Relaxed surfaces of Sc12Ni5In (Immm)

Miller indices refer to the conventional cell with roughly a = 8.8 Å, b = 8.8 Å, c = 9.3 Å. A slab's termination, or an adsorbate's site, needn't be the most stable one. Unless it was free, the lattice is the bulk crystal's, which may come from another functional.

A (100) slab (2 In, 10 Ni and 24 Sc atoms), relaxed in r2SCAN:
36
Lattice="8.7937 0 0 0 9.2293 0 0 0 23.0195" pbc="T T F"
Sc 0 3.113 7.571
Sc 0 6.116 7.571
Sc 1.693 0 7.792
Sc 7.101 0 7.792
Ni 0 1.307 9.071
Ni 0 7.922 9.071
In 4.397 0 9.195
Ni 1.224 4.615 9.309
Ni 7.57 4.615 9.309
Sc 2.739 2.719 9.353
Sc 6.055 2.719 9.353
Sc 2.739 6.511 9.353
Sc 6.055 6.511 9.353
Ni 4.397 4.615 10.138
Sc 1.63 0 10.99
Sc 7.164 0 10.99
Sc 0 2.922 11.065
Sc 0 6.307 11.065
Sc 4.397 1.692 11.954
Sc 2.767 4.615 12.029
Sc 6.027 4.615 12.029
Sc 4.397 7.537 11.954
Ni 0 0 12.882
Ni 3.173 0 13.71
Ni 5.621 0 13.71
Sc 1.658 1.896 13.667
Sc 7.136 1.896 13.667
Sc 1.658 7.333 13.667
Sc 7.136 7.333 13.667
In 0 4.615 13.824
Ni 4.397 3.308 13.949
Ni 4.397 5.922 13.949
Sc 2.704 4.615 15.228
Sc 6.09 4.615 15.228
Sc 4.397 1.502 15.449
Sc 4.397 7.728 15.449

A (100) slab with F added as an adsorbate (1 F, 2 In, 10 Ni and 24 Sc atoms), relaxed in r2SCAN with the first 18 atoms held:
37
Lattice="8.7937 0 0 0 9.2293 0 0 0 23.0195" pbc="T T F"
Sc 0 3.113 6.321
Sc 0 6.116 6.321
Sc 1.693 0 6.542
Sc 7.101 0 6.542
Ni 0 1.307 7.821
Ni 0 7.922 7.821
In 4.397 0 7.945
Sc 2.739 2.719 8.103
Sc 6.055 2.719 8.103
Ni 1.224 4.615 8.059
Ni 7.57 4.615 8.059
Sc 2.739 6.511 8.103
Sc 6.055 6.511 8.103
Ni 4.397 4.615 8.888
Sc 1.63 0 9.74
Sc 7.164 0 9.74
Sc 0 2.922 9.815
Sc 0 6.307 9.815
Sc 4.397 1.72 10.693
Sc 4.397 7.509 10.693
Sc 2.766 4.615 10.782
Sc 6.028 4.615 10.782
Ni 0 0 11.633
Ni 3.209 0 12.401
Ni 5.585 0 12.401
Sc 1.678 1.892 12.42
Sc 7.115 1.892 12.42
Sc 1.678 7.337 12.42
Sc 7.115 7.337 12.42
In 0 4.615 12.571
Ni 4.397 3.301 12.707
Ni 4.397 5.929 12.707
Sc 2.707 4.615 13.98
Sc 6.086 4.615 13.98
Sc 4.397 1.461 14.313
Sc 4.397 7.769 14.313
F 4.397 0 15.741

A (100) slab with F added as an adsorbate (1 F, 2 In, 10 Ni and 24 Sc atoms), relaxed in r2SCAN with the first 18 atoms held:
37
Lattice="8.7937 0 0 0 9.2293 0 0 0 23.0195" pbc="T T F"
Sc 0 3.113 6.321
Sc 0 6.116 6.321
Sc 1.693 0 6.542
Sc 7.101 0 6.542
Ni 0 1.307 7.821
Ni 0 7.922 7.821
In 4.397 0 7.945
Sc 2.739 2.719 8.103
Sc 6.055 2.719 8.103
Ni 1.224 4.615 8.059
Ni 7.57 4.615 8.059
Sc 2.739 6.511 8.103
Sc 6.055 6.511 8.103
Ni 4.397 4.615 8.888
Sc 1.63 0 9.74
Sc 7.164 0 9.74
Sc 0 2.922 9.815
Sc 0 6.307 9.815
Sc 4.465 1.71 10.724
Sc 4.387 7.519 10.698
Sc 2.734 4.639 10.759
Sc 6.024 4.589 10.794
Ni 8.76 9.204 11.643
Sc 1.728 1.897 12.393
Sc 7.138 7.26 12.403
Sc 1.657 7.392 12.415
Ni 5.679 9.205 12.368
Ni 3.26 0.015 12.468
In 8.783 4.623 12.531
Sc 7.248 1.865 12.592
Ni 4.194 3.368 12.624
Ni 4.396 5.915 12.687
Sc 6.078 4.471 13.976
Sc 2.651 4.659 13.986
Sc 4.603 1.6 14.141
Sc 4.43 7.732 14.17
F 6.49 2.472 14.633

A (100) slab (3 In, 15 Ni and 36 Sc atoms), relaxed in r2SCAN:
54
Lattice="8.7937 0 0 0 9.2293 0 0 0 27.3875" pbc="T T F"
Sc 0 3.085 7.581
Sc 0 6.144 7.581
Sc 1.685 0 7.868
Sc 7.109 0 7.868
In 4.397 0 9.203
Ni 0 1.293 9.152
Ni 1.23 4.615 9.249
Ni 7.564 4.615 9.249
Ni 0 7.936 9.152
Sc 2.733 2.708 9.356
Sc 6.06 2.708 9.356
Sc 2.733 6.521 9.356
Sc 6.06 6.521 9.356
Ni 4.397 4.615 10.16
Sc 0 2.976 11.042
Sc 0 6.253 11.042
Sc 1.592 0 11.124
Sc 7.201 0 11.124
Sc 4.397 1.689 11.912
Sc 4.397 7.54 11.912
Sc 2.711 4.615 11.995
Sc 6.083 4.615 11.995
Ni 0 0 13.694
Ni 3.192 0 13.694
Ni 5.602 0 13.694
Sc 1.715 1.959 13.694
Sc 7.079 1.959 13.694
Ni 4.397 3.383 13.694
In 0 4.615 13.694
Ni 4.397 5.846 13.694
Sc 1.715 7.27 13.694
Sc 7.079 7.27 13.694
Sc 2.711 4.615 15.392
Sc 6.083 4.615 15.392
Sc 4.397 1.689 15.475
Sc 4.397 7.54 15.475
Sc 1.592 0 16.263
Sc 7.201 0 16.263
Sc 0 2.976 16.346
Sc 0 6.253 16.346
Ni 4.397 4.615 17.227
Sc 2.733 2.708 18.032
Sc 6.06 2.708 18.032
Sc 2.733 6.521 18.032
Sc 6.06 6.521 18.032
Ni 1.23 4.615 18.139
Ni 7.564 4.615 18.139
In 4.397 0 18.184
Ni 0 1.293 18.235
Ni 0 7.936 18.235
Sc 1.685 0 19.52
Sc 7.109 0 19.52
Sc 0 3.085 19.807
Sc 0 6.144 19.807

A (110) slab (4 In, 20 Ni and 48 Sc atoms), relaxed in r2SCAN:
72
Lattice="9.2293 0 0 0 12.3954 0 0 0 27.2952" pbc="T T F"
In 4.615 0.335 7.546
Sc 4.615 3.227 8.196
Sc 0 9.142 8.229
Ni 0 11.642 8.25
Sc 1.855 1.165 8.614
Sc 7.374 1.165 8.614
Sc 2.786 7.351 8.814
Sc 6.444 7.351 8.814
Sc 2.966 10.672 9.221
Sc 6.263 10.672 9.221
Sc 1.549 4.414 9.354
Sc 7.681 4.414 9.354
Ni 0 2.311 9.741
Ni 4.615 8.48 9.857
Ni 3.356 3.084 10.339
Ni 5.874 3.084 10.339
Ni 1.301 9.182 10.331
Ni 7.929 9.182 10.331
Sc 4.615 5.446 10.577
Sc 0 11.63 10.567
Sc 4.615 0.707 10.705
Sc 0 6.903 10.703
Ni 0 4.095 11.448
Ni 4.615 10.296 11.371
Sc 1.635 1.913 11.765
Sc 7.594 1.913 11.765
Sc 2.968 8.101 11.843
Sc 6.261 8.101 11.843
Sc 2.637 11.226 12.42
Sc 6.592 11.226 12.42
Sc 1.997 5.039 12.475
Sc 7.232 5.039 12.475
Sc 4.615 2.952 12.927
Sc 0 9.123 12.93
In 0 0.047 13.629
Ni 4.615 0.071 13.597
Ni 0 6.208 13.698
In 4.615 6.232 13.666
Sc 0 3.327 14.368
Sc 4.615 9.552 14.365
Sc 2.617 1.24 14.821
Sc 6.612 1.24 14.821
Sc 1.978 7.449 14.875
Sc 7.252 7.449 14.875
Sc 2.979 4.367 15.53
Sc 6.25 4.367 15.53
Sc 1.646 10.574 15.452
Sc 7.583 10.574 15.452
Ni 4.615 2.185 15.847
Ni 0 8.379 15.924
Sc 0 5.572 16.59
Sc 4.615 11.772 16.592
Sc 0 0.833 16.718
Sc 4.615 7.044 16.728
Ni 1.259 3.195 16.956
Ni 7.97 3.195 16.956
Ni 3.314 9.493 16.964
Ni 5.915 9.493 16.964
Ni 0 10.195 17.438
Ni 4.615 3.968 17.554
Sc 3.066 1.865 17.942
Sc 6.163 1.865 17.942
Sc 1.648 8.003 18.075
Sc 7.581 8.003 18.075
Sc 1.829 11.324 18.481
Sc 7.4 11.324 18.481
Sc 2.759 5.115 18.681
Sc 6.47 5.115 18.681
Ni 4.615 7.033 19.046
Sc 0 3.052 19.1
Sc 4.615 9.532 19.066
In 0 5.944 19.749

A (101) slab (4 In, 20 Ni and 48 Sc atoms), relaxed in r2SCAN:
72
Lattice="7.727 0 0 2.2806 14.4625 0 0 0 27.589" pbc="T T F"
In 5.112 1.793 7.531
Sc 7.475 0.185 8.271
Sc 4.661 7.462 8.315
Ni 6.866 6.044 8.395
Ni 4.132 13.077 8.376
Sc 6.787 13.34 8.94
Sc 7.599 3.449 8.953
Sc 1.712 5.966 9.079
Sc 5.084 10.73 9.069
Sc 2.625 1.575 9.2
Sc 4.462 4.219 9.189
Sc 7.666 8.668 9.156
Sc 1.888 11.458 9.155
Ni 3.962 6.325 10.449
Ni 5.545 8.526 10.439
Ni 0.516 1.26 10.472
Sc 5.552 1.492 10.525
Sc 2.838 8.744 10.546
Ni 9.025 13.466 10.455
Ni 7.35 10.967 10.564
Ni 2.233 3.806 10.658
Sc 3.985 13.312 10.745
Sc 6.649 6.063 10.752
Sc 7.775 3.23 12.074
Sc 1.983 6.059 12.126
Sc 5.076 10.464 12.117
Sc 7.024 13.246 12.064
Sc 2.741 1.512 12.418
Sc 4.533 4.135 12.422
Sc 7.748 8.749 12.378
Sc 1.849 11.358 12.373
Sc 7.455 0.191 12.922
Sc 4.707 7.434 12.913
Ni 5.389 1.593 13.021
Ni 2.686 8.864 13.031
In 7.159 5.717 13.795
In 4.49 12.956 13.794
Ni 3.98 2.618 14.568
Ni 8.963 9.809 14.558
Sc 1.914 4.02 14.667
Sc 6.943 11.24 14.676
Sc 4.836 0.076 15.167
Sc 6.628 2.699 15.171
Sc 2.073 7.315 15.216
Sc 3.901 9.924 15.211
Sc 1.594 0.98 15.515
Sc 4.625 5.428 15.525
Sc 6.573 8.209 15.472
Sc 9.666 12.615 15.463
Sc 7.664 5.361 16.844
Sc 5 12.61 16.837
Ni 7.136 0.405 16.931
Ni 4.299 7.707 17.025
Sc 8.811 9.93 17.043
Sc 3.816 2.719 17.064
Ni 1.126 2.951 17.117
Ni 2.624 5.207 17.134
Ni 7.688 12.349 17.14
Ni 6.104 10.147 17.15
Sc 6.744 2.636 18.389
Sc 2.034 7.215 18.434
Sc 3.984 10.005 18.433
Sc 7.187 14.454 18.4
Sc 6.565 7.944 18.52
Sc 2.21 12.707 18.51
Sc 1.77 0.762 18.636
Sc 4.862 5.333 18.649
Ni 7.517 5.597 19.213
Ni 4.784 12.629 19.195
Sc 1.893 4.026 19.318
Sc 6.988 11.212 19.274
In 4.257 2.418 20.058

A (111) slab (4 In, 20 Ni and 48 Sc atoms), relaxed in r2SCAN:
72
Lattice="12.3954 0 0 6.1569 11.1171 0 0 0 24.0977" pbc="T T F"
Sc 14.275 6.201 7.614
Ni 15.65 8.198 7.69
Ni 8.16 9.853 7.713
Sc 8.712 4.174 7.833
Sc 1.173 1.082 7.92
Sc 4.276 0.132 8.057
Sc 7.35 1.244 8.079
In 12.4 3.828 8.15
Sc 5.012 6.116 8.236
Sc 5.495 9.505 8.213
Sc 8.038 7.417 8.314
Sc 12.998 9.102 8.514
Ni 6.143 3.706 8.612
Sc 11.158 6.551 8.59
Ni 15.384 10.332 8.701
Sc 3.262 3.511 8.816
Sc 10.503 1.5 8.914
Ni 10.166 8.813 8.909
Ni 8.294 2.628 9.845
Ni 3.038 1.193 9.907
Sc 15.456 8.056 10.172
Sc 8.066 10.096 10.161
Sc 7.379 4.947 10.428
Sc 5.572 2.165 10.573
Sc 10.518 4.181 10.623
Sc 13.611 5.443 10.669
Ni 12.175 7.681 10.656
In 6.173 7.714 10.756
Sc 8.146 0 10.85
Sc 13.068 2.095 10.91
Sc 11.162 10.064 10.882
Sc 9.537 7.326 11.292
Ni 10.076 1.72 11.405
Ni 3.099 3.091 11.386
Sc 4.37 5.244 11.411
Sc 17.406 10.652 11.357
Sc 8.067 2.794 12.686
Ni 9.337 4.947 12.712
Ni 14.756 6.318 12.693
Sc 13.583 8.503 12.741
Sc 2.899 0.712 12.805
Sc 11.764 5.943 13.188
Sc 16.686 8.038 13.247
Sc 7.431 9.091 13.216
In 6.263 0.324 13.342
Ni 0.262 0.357 13.442
Sc 11.22 2.596 13.429
Sc 14.313 3.857 13.475
Sc 6.865 5.873 13.524
Sc 5.058 3.091 13.669
Sc 10.527 9.059 13.936
Sc 15.533 11.099 13.926
Ni 9.399 6.845 14.191
Ni 4.142 5.41 14.252
Sc 14.329 6.539 15.184
Ni 8.427 10.342 15.189
Sc 9.174 4.527 15.282
Ni 15.605 8.824 15.396
Sc 1.278 1.487 15.508
Ni 6.293 4.332 15.486
Sc 5.595 10.053 15.583
Sc 4.399 0.622 15.784
Sc 7.425 1.922 15.862
In 12.431 4.21 15.948
Sc 13.098 9.65 15.884
Sc 5.086 6.794 16.019
Sc 8.16 7.906 16.041
Sc 11.263 6.957 16.178
Sc 3.724 3.865 16.265
Ni 10.433 9.302 16.385
Ni 15.338 10.957 16.408
Sc 10.557 1.837 16.483
